Relaxed structures: Fm-3m PbS(100) on Pnma Sr2Si(001)

7 cells of PbS(100) on 3 of Sr2Si(001), with [01-3] along [1-10]; the film is strained by +2.9% and −2.4% in the plane and +0.1% along its normal. The learned potential PET-MAD placed the film on the substrate, for up to three pairs of terminations. DFT then relaxed up to 6 Å on each side of the interface, with the rest of the substrate held and the rest of the film rigid, and the same atoms of each slab alone.

The interface (56 Pb, 56 S, 30 Si and 60 Sr atoms), relaxed in r2SCAN+rVV10:
202
Lattice="5.1204 8.0908 0 -10.2409 8.0908 0 0 0 60.48" pbc="T T F"
Sr -1.279 3.73 7.496
Sr -6.4 11.821 7.496
Sr -1.279 11.821 7.496
Sr -3.848 7.057 8.127
Sr 1.273 7.057 8.127
Sr -3.848 15.148 8.127
Si 1.279 2.076 8.276
Si -3.842 10.166 8.276
Si 1.279 10.166 8.276
Sr -1.282 1.156 9.863
Si -6.407 6.065 9.917
Si -1.286 6.065 9.917
Si 3.834 6.065 9.917
Sr -6.403 9.247 9.863
Sr -1.282 9.247 9.863
Sr -3.842 4.011 10.708
Sr 1.278 4.011 10.708
Sr -3.842 12.102 10.708
Sr -8.957 8.001 12.16
Sr -3.837 8.001 12.16
Sr 1.283 8.001 12.16
Si -1.28 2.051 12.868
Si -6.401 10.142 12.868
Si -1.28 10.142 12.868
Sr -6.401 5.275 13.105
Sr -1.28 5.275 13.105
Sr -6.401 13.366 13.105
Sr 1.28 2.816 14.594
Sr -3.84 10.907 14.594
Sr 1.28 10.907 14.594
Si -3.84 6.04 14.831
Si 1.28 6.04 14.831
Si -3.84 14.13 14.831
Sr -6.401 8.246 15.526
Sr -1.28 8.246 15.526
Sr 3.84 8.246 15.526
Sr -1.28 4.2 16.953
Sr -6.401 12.291 16.953
Sr -1.28 12.291 16.953
Si -8.961 10.085 17.648
Si -3.84 10.085 17.648
Si 1.28 10.085 17.648
Sr -3.84 6.861 17.885
Sr 1.28 6.861 17.885
Sr -3.84 14.952 17.885
Sr -1.28 1.229 19.373
Sr -6.401 9.32 19.373
Sr -1.28 9.32 19.373
Si -6.401 6.096 19.611
Si -1.28 6.096 19.611
Si 3.84 6.096 19.611
Sr -3.84 3.891 20.306
Sr 1.28 3.891 20.306
Sr -3.84 11.981 20.306
Sr -8.961 7.936 21.733
Sr -3.84 7.936 21.733
Sr 1.28 7.936 21.733
Si -1.28 2.051 22.428
Si -6.401 10.142 22.428
Si -1.28 10.142 22.428
Sr -6.401 5.275 22.665
Sr -1.28 5.275 22.665
Sr -6.401 13.366 22.665
Sr 1.28 2.816 24.153
Sr -3.84 10.907 24.153
Sr 1.28 10.907 24.153
Si -3.84 6.04 24.39
Si 1.28 6.04 24.39
Si -3.84 14.13 24.39
Sr -6.406 8.189 25.063
Sr -1.288 8.217 25.111
Sr 3.863 8.277 25.09
Sr -6.425 12.202 26.415
Sr -1.275 4.064 26.528
Sr -1.218 12.201 26.513
Si 1.21 1.994 27.243
Si -3.766 10.074 27.205
Si 1.352 10.141 27.312
Sr -3.837 6.972 27.408
Sr 1.357 6.997 27.393
Sr -3.879 15.03 27.386
Si -6.446 6.046 28.94
Si -1.222 6.084 28.9
Sr -6.421 9.321 28.986
Si -6.388 13.945 28.973
Sr -1.145 9.202 29.186
Sr -1.179 0.997 29.461
Sr -3.751 12.177 29.556
Sr 1.274 4.235 29.661
Sr -3.69 4.32 29.774
Pb -7.144 6.901 31.621
Pb -1.379 6.111 31.744
S -6.576 10.12 31.803
Pb -6.116 13.301 31.774
S -2.096 2.99 31.888
S -0.826 8.936 32.149
S -4.39 6.468 32.24
Pb -3.917 9.279 32.221
S -5.208 15.955 32.171
S 1.387 5.426 32.327
Pb 1.976 8.265 32.261
S -3.004 12.305 32.33
Pb -0.374 11.708 32.444
Pb 0.679 2.358 32.456
S 2.016 8.311 35.003
S -3.839 9.42 34.989
S 0.598 2.5 35.13
Pb -2.307 3.166 35.05
Pb -4.51 6.524 35.082
Pb -6.668 10.013 35.113
S -0.125 11.71 35.109
Pb -5.175 15.702 35.081
Pb 1.352 5.413 35.17
S -1.587 5.956 35.227
S -7.456 7.138 35.195
Pb -0.907 8.753 35.154
Pb -3.158 12.434 35.176
S -5.984 12.897 35.203
Pb 0.609 2.505 38.114
S -2.317 3.083 38.114
S 1.34 5.394 38.114
Pb -1.586 5.972 38.114
S -4.512 6.55 38.114
Pb -7.437 7.128 38.114
Pb 2.072 8.284 38.114
S -0.854 8.862 38.114
Pb -3.78 9.44 38.114
S -6.706 10.018 38.114
Pb -0.122 11.751 38.114
S -3.048 12.329 38.114
Pb -5.974 12.907 38.114
S -5.243 15.797 38.114
S 0.609 2.505 41.089
Pb -2.317 3.083 41.089
Pb 1.34 5.394 41.089
S -1.586 5.972 41.089
Pb -4.512 6.55 41.089
S -7.437 7.128 41.089
S 2.072 8.284 41.089
Pb -0.854 8.862 41.089
S -3.78 9.44 41.089
Pb -6.706 10.018 41.089
S -0.122 11.751 41.089
Pb -3.048 12.329 41.089
S -5.974 12.907 41.089
Pb -5.243 15.797 41.089
Pb 0.609 2.505 44.065
S -2.317 3.083 44.065
S 1.34 5.394 44.065
Pb -1.586 5.972 44.065
S -4.512 6.55 44.065
Pb -7.437 7.128 44.065
Pb 2.072 8.284 44.065
S -0.854 8.862 44.065
Pb -3.78 9.44 44.065
S -6.706 10.018 44.065
Pb -0.122 11.751 44.065
S -3.048 12.329 44.065
Pb -5.974 12.907 44.065
S -5.243 15.797 44.065
S 0.609 2.505 47.041
Pb -2.317 3.083 47.041
Pb 1.34 5.394 47.041
S -1.586 5.972 47.041
Pb -4.512 6.55 47.041
S -7.437 7.128 47.041
S 2.072 8.284 47.041
Pb -0.854 8.862 47.041
S -3.78 9.44 47.041
Pb -6.706 10.018 47.041
S -0.122 11.751 47.041
Pb -3.048 12.329 47.041
S -5.974 12.907 47.041
Pb -5.243 15.797 47.041
Pb 0.614 2.501 50.149
Pb -1.581 5.969 50.149
Pb -7.433 7.125 50.149
Pb 2.076 8.28 50.149
Pb -3.775 9.436 50.149
Pb -0.118 11.748 50.149
Pb -5.97 12.904 50.149
S -2.31 3.08 50.189
S 1.348 5.392 50.189
S -4.504 6.548 50.189
S -0.847 8.859 50.189
S -6.699 10.015 50.189
S -3.041 12.327 50.189
S -5.236 15.794 50.189
S 0.619 2.504 52.919
S -1.575 5.972 52.919
S -7.427 7.127 52.919
S 2.082 8.283 52.919
S -3.77 9.439 52.919
S -0.112 11.751 52.919
S -5.964 12.907 52.919
Pb -2.318 3.071 52.959
Pb 1.339 5.383 52.959
Pb -4.513 6.538 52.959
Pb -0.855 8.85 52.959
Pb -6.707 10.006 52.959
Pb -3.05 12.318 52.959
Pb -5.244 15.785 52.959

The strained slab of Fm-3m PbS(100) alone (56 Pb and 56 S atoms), relaxed in r2SCAN+rVV10:
112
Lattice="5.1204 8.0908 0 -10.2409 8.0908 0 0 0 34.56" pbc="T T F"
Pb 0.537 2.455 6.896
S -2.237 3.131 6.943
S 1.422 5.44 6.942
Pb -1.656 5.921 6.896
S -4.433 6.598 6.941
Pb -7.511 7.08 6.898
Pb 2.002 8.235 6.898
S -0.77 8.907 6.941
Pb -3.85 9.39 6.895
S -6.623 10.068 6.94
Pb -0.196 11.701 6.898
S -2.97 12.377 6.944
Pb -6.048 12.86 6.896
S -5.166 15.846 6.94
S 0.637 2.523 9.673
Pb -2.307 3.09 9.718
Pb 1.353 5.397 9.717
S -1.556 5.991 9.673
Pb -4.502 6.557 9.717
S -7.408 7.144 9.676
S 2.103 8.299 9.673
Pb -0.84 8.866 9.718
S -3.745 9.46 9.674
Pb -6.694 10.021 9.718
S -0.093 11.77 9.673
Pb -3.037 12.338 9.717
S -5.939 12.921 9.671
Pb -5.231 15.803 9.715
Pb 0.611 2.51 12.819
S -2.315 3.088 12.819
S 1.342 5.4 12.819
Pb -1.583 5.977 12.819
S -4.51 6.555 12.819
Pb -7.435 7.133 12.819
Pb 2.074 8.289 12.819
S -0.852 8.867 12.819
Pb -3.778 9.445 12.819
S -6.704 10.023 12.819
Pb -0.12 11.757 12.819
S -3.047 12.335 12.819
Pb -5.973 12.912 12.819
S -5.241 15.802 12.819
S 0.611 2.51 15.795
Pb -2.315 3.088 15.795
Pb 1.342 5.4 15.795
S -1.583 5.977 15.795
Pb -4.51 6.555 15.795
S -7.435 7.133 15.795
S 2.074 8.289 15.795
Pb -0.852 8.867 15.795
S -3.778 9.445 15.795
Pb -6.704 10.023 15.795
S -0.12 11.757 15.795
Pb -3.047 12.335 15.795
S -5.973 12.912 15.795
Pb -5.241 15.802 15.795
Pb 0.611 2.51 18.77
S -2.315 3.088 18.77
S 1.342 5.4 18.77
Pb -1.583 5.977 18.77
S -4.51 6.555 18.77
Pb -7.435 7.133 18.77
Pb 2.074 8.289 18.77
S -0.852 8.867 18.77
Pb -3.778 9.445 18.77
S -6.704 10.023 18.77
Pb -0.12 11.757 18.77
S -3.047 12.335 18.77
Pb -5.973 12.912 18.77
S -5.241 15.802 18.77
S 0.611 2.51 21.746
Pb -2.315 3.088 21.746
Pb 1.342 5.4 21.746
S -1.583 5.977 21.746
Pb -4.51 6.555 21.746
S -7.435 7.133 21.746
S 2.074 8.289 21.746
Pb -0.852 8.867 21.746
S -3.778 9.445 21.746
Pb -6.704 10.023 21.746
S -0.12 11.757 21.746
Pb -3.047 12.335 21.746
S -5.973 12.912 21.746
Pb -5.241 15.802 21.746
Pb 0.616 2.507 24.854
S -2.308 3.086 24.894
S 1.35 5.397 24.894
Pb -1.579 5.974 24.854
S -4.502 6.553 24.894
Pb -7.431 7.13 24.854
Pb 2.079 8.286 24.854
S -0.845 8.865 24.894
Pb -3.773 9.442 24.854
S -6.697 10.021 24.894
Pb -0.116 11.753 24.854
S -3.039 12.332 24.894
Pb -5.968 12.909 24.854
S -5.234 15.8 24.894
S 0.621 2.509 27.625
S -1.573 5.977 27.625
S -7.425 7.133 27.625
S 2.084 8.289 27.625
S -3.768 9.444 27.625
S -0.11 11.756 27.625
S -5.962 12.912 27.625
Pb -2.316 3.076 27.665
Pb 1.341 5.388 27.665
Pb -4.511 6.544 27.665
Pb -0.853 8.855 27.665
Pb -6.705 10.011 27.665
Pb -3.048 12.323 27.665
Pb -5.242 15.79 27.665
